Relaxed structures: P41212 TeO2(110) on P-3m1 Tm2O2S(0001)

1 cell of TeO2(110) on 4 of Tm2O2S(0001), with [1-10] along [1-100]; the film is strained by −2.5% and −5.0% in the plane and −0.5% along its normal. The learned potential PET-MAD placed the film on the substrate, for up to three pairs of terminations. DFT then relaxed up to 6 Å on each side of the interface, with the rest of the substrate held and the rest of the film rigid, and the same atoms of each slab alone.

The strained slab of P41212 TeO2(110) alone (48 O and 24 Te atoms), relaxed in r2SCAN+rVV10:
72
Lattice="0 6.418 0 -7.4109 0 0 0 0 34.56" pbc="T T F"
O -3.315 1.654 6.744
Te -4.179 3.536 7.321
Te -2.554 0.08 7.357
O -4.223 5.647 7.513
O -2.678 3.723 8.431
O -5.492 3.058 8.521
O -2.291 0.587 9.163
O -6.842 6.244 9.241
O -0.356 2.297 9.893
Te -0.72 0.317 10.432
O -1.256 4.741 10.403
Te -6.427 3.485 10.489
Te -4.68 0.308 10.629
Te -2.662 3.514 10.569
O -4.132 4.686 10.688
O -5.141 2.23 11.116
O -3.275 0.584 11.885
O -6.053 6.207 11.865
O -7.078 3.144 12.49
O -2.464 3.84 12.633
O -1.417 1.501 13.54
O -0.563 5.487 13.547
Te -0.992 3.495 13.806
Te -6.545 0.284 13.906
Te -2.843 0.285 13.902
Te -4.689 3.494 14.037
O -4.218 1.507 14.333
O -5.174 5.474 14.341
O -6.097 3.029 15.241
O -3.279 3.95 15.243
O -2.395 0.62 15.939
O -6.995 6.364 15.944
O -0.563 2.278 16.908
O -1.417 4.71 16.901
Te -0.992 0.286 17.167
Te -6.545 3.493 17.267
Te -2.843 3.494 17.263
Te -4.689 0.285 17.398
O -5.174 2.265 17.702
O -4.218 4.716 17.694
O -3.279 0.741 18.604
O -6.097 6.237 18.602
O -6.995 3.155 19.304
O -2.395 3.829 19.3
O -1.417 1.501 20.261
O -0.563 5.487 20.269
Te -0.992 3.495 20.528
Te -6.545 0.284 20.627
Te -2.843 0.285 20.623
Te -4.689 3.494 20.759
O -4.218 1.507 21.055
O -5.174 5.474 21.062
O -6.16 3.095 21.927
O -3.371 3.892 22.068
O -6.977 0.048 22.644
O -2.359 0.754 22.67
O -1.404 4.759 23.417
Te -0.976 0.269 23.923
O -0.432 2.319 23.886
Te -6.364 3.496 23.988
Te -4.424 0.272 24.101
Te -2.7 3.51 24.083
O -4.954 2.271 24.212
O -4.041 4.722 24.657
O -3.09 0.775 25.265
O -5.981 6.379 25.402
O -1.791 3.995 26.016
O -6.386 3.326 26.132
O -0.543 1.353 26.979
Te -6.281 0.494 27.203
Te -0.493 3.469 27.237
O -7.077 5.351 27.848

The interface (72 O, 12 S, 24 Te and 24 Tm atoms), relaxed in r2SCAN+rVV10:
132
Lattice="0 6.418 0 -7.4109 0 0 0 0 56" pbc="T T F"
O -3.706 2.14 7.229
O -0.001 2.14 7.229
O -5.559 5.349 7.229
O -1.853 5.349 7.229
Tm -5.56 1.07 7.85
Tm -1.854 1.07 7.85
Tm -3.707 4.279 7.85
Tm -0.002 4.279 7.85
S -3.707 0.001 9.749
S -0.001 0.001 9.749
S -5.559 3.21 9.749
S -1.854 3.21 9.749
Tm -3.708 2.139 11.638
Tm -0.002 2.139 11.638
Tm -5.56 5.348 11.638
Tm -1.855 5.348 11.638
O -5.558 1.07 12.258
O -1.853 1.07 12.258
O -3.705 4.279 12.258
O 0 4.279 12.258
O -3.705 2.139 13.931
O 0 2.139 13.931
O -5.558 5.348 13.931
O -1.853 5.348 13.931
Tm -5.558 1.07 14.496
Tm -1.853 1.07 14.496
Tm -3.705 4.279 14.496
Tm 0 4.279 14.496
S -3.705 0 16.332
S 0 0 16.332
S -5.558 3.209 16.332
S -1.853 3.209 16.332
Tm -3.705 2.139 18.167
Tm 0 2.139 18.167
Tm -5.558 5.348 18.167
Tm -1.853 5.348 18.167
O -5.558 1.07 18.732
O -1.853 1.07 18.732
O -3.705 4.279 18.732
O 0 4.279 18.732
O -7.409 2.143 20.398
O -3.706 2.147 20.395
O -5.557 5.338 20.405
O -1.853 5.347 20.403
Tm -5.555 1.069 20.957
Tm -1.855 1.077 20.962
Tm -3.701 4.278 20.972
Tm -0.003 4.274 20.969
S -7.401 0.014 22.776
S -3.718 0.038 22.785
S -5.552 3.157 22.835
S -1.847 3.204 22.814
Tm -5.535 5.279 24.524
Tm -1.874 5.403 24.53
Tm -0.041 2.115 24.693
Tm -3.685 2.198 24.851
O -1.85 1.06 25.199
O -7.403 4.317 25.227
O -3.668 4.394 25.169
O -5.636 0.941 25.263
O -4.153 2.271 27.004
O -7.154 2.175 27.133
Te -5.474 1.117 27.532
Te -0.663 3.884 27.686
O -6.628 4.691 28.452
O -1.554 3.396 29.261
O -5.507 1.69 29.415
O -2.722 0.744 29.643
O -4.779 5.559 30.2
Te -4.156 1.068 30.739
O -3.821 3.101 30.773
Te -6.065 4.378 30.843
Te -0.635 1.19 31.032
Te -2.339 4.253 31.001
O -0.136 5.545 31.056
O -1.05 3.076 31.737
O -6.579 1.423 32.247
O -1.964 0.643 32.278
O -5.637 4.776 32.786
O -2.852 4.137 33.05
O -3.902 0.005 33.918
O -4.756 2.438 33.91
Te -4.331 4.432 34.177
Te -6.182 1.221 34.272
Te -2.474 1.22 34.276
Te -0.617 4.431 34.408
O -0.146 2.444 34.704
O -1.103 6.411 34.711
O -2.025 3.965 35.611
O -6.618 4.886 35.614
O -2.923 0.882 36.314
O -5.734 1.557 36.31
O -3.902 3.214 37.279
O -4.756 5.646 37.271
Te -4.331 1.223 37.538
Te -6.182 4.43 37.633
Te -2.474 4.429 37.637
Te -0.617 1.222 37.769
O -1.103 3.202 38.072
O -0.146 5.653 38.065
O -2.025 0.756 38.972
O -6.618 1.678 38.975
O -2.923 4.091 39.675
O -5.734 4.766 39.671
O -3.902 0.005 40.64
O -4.756 2.438 40.632
Te -4.331 4.432 40.898
Te -6.182 1.221 40.994
Te -2.474 1.22 40.998
Te -0.617 4.431 41.13
O -0.146 2.444 41.425
O -1.103 6.411 41.433
O -6.545 4.794 42.28
O -1.935 4.016 42.453
O -2.985 0.927 43.02
O -5.779 1.635 43.02
O -3.949 3.33 43.923
O -4.826 5.753 44.042
Te -4.382 1.341 44.286
Te -2.508 4.514 44.397
Te -6.25 4.561 44.402
Te -0.522 1.407 44.496
O -0.271 5.775 44.487
O -1.224 3.308 45.079
O -6.499 1.695 45.621
O -1.876 0.774 45.829
O -3.272 4.206 46.47
O -6.003 5.035 46.469
O -4.055 0.49 47.424
Te -4.511 5.011 47.587
Te -2.188 1.131 47.698
O -1.566 6.069 48.51

The strained slab of P41212 TeO2(110) alone (48 O and 24 Te atoms), relaxed in r2SCAN+rVV10:
72
Lattice="0 6.418 0 -7.4109 0 0 0 0 35.84" pbc="T T F"
O -5.334 2.729 7.012
Te -5.974 1.312 7.892
Te -0.858 3.883 8.001
O -0.386 1.996 8.198
O -2.334 3.886 9.113
O -7.022 4.702 9.08
O -5.583 1.724 9.722
O -2.822 0.817 9.932
O -4.958 5.601 10.49
Te -4.243 1.085 11.052
O -3.999 3.13 11.113
Te -2.566 4.336 11.195
Te -6.227 4.397 11.177
Te -0.693 1.141 11.287
O -1.156 3.14 11.522
O -0.242 5.577 11.642
O -2.077 0.804 12.543
O -6.708 1.593 12.528
O -5.658 4.835 13.119
O -2.857 4.147 13.291
O -3.912 0.04 14.195
O -4.766 2.472 14.187
Te -6.192 1.256 14.549
Te -4.341 4.466 14.454
Te -2.484 1.255 14.553
Te -0.627 4.465 14.685
O -1.112 0.027 14.988
O -0.156 2.478 14.981
O -2.035 3.999 15.889
O -6.628 4.921 15.891
O -2.933 0.916 16.591
O -5.744 1.591 16.587
O -4.766 5.681 17.548
O -3.912 3.249 17.556
Te -4.341 1.257 17.814
Te -6.192 4.465 17.91
Te -2.484 4.464 17.914
Te -0.627 1.256 18.046
O -1.112 3.236 18.349
O -0.156 5.687 18.341
O -2.035 0.79 19.249
O -6.628 1.712 19.252
O -5.744 4.8 19.948
O -2.933 4.125 19.952
O -3.912 0.04 20.917
O -4.766 2.472 20.909
Te -4.341 4.466 21.175
Te -6.192 1.256 21.271
Te -2.484 1.255 21.275
Te -0.627 4.465 21.407
O -1.112 0.027 21.71
O -0.156 2.478 21.702
O -6.555 4.829 22.557
O -1.945 4.051 22.73
O -2.994 0.962 23.297
O -5.789 1.669 23.297
O -3.959 3.364 24.201
O -4.836 5.787 24.319
Te -4.392 1.376 24.563
Te -2.518 4.549 24.674
Te -6.26 4.596 24.679
Te -0.532 1.441 24.773
O -0.281 5.81 24.764
O -1.234 3.343 25.356
O -6.509 1.729 25.898
O -1.886 0.809 26.106
O -3.282 4.24 26.747
O -6.012 5.07 26.746
O -4.065 0.525 27.702
Te -4.521 5.046 27.864
Te -2.198 1.165 27.975
O -1.576 6.103 28.787
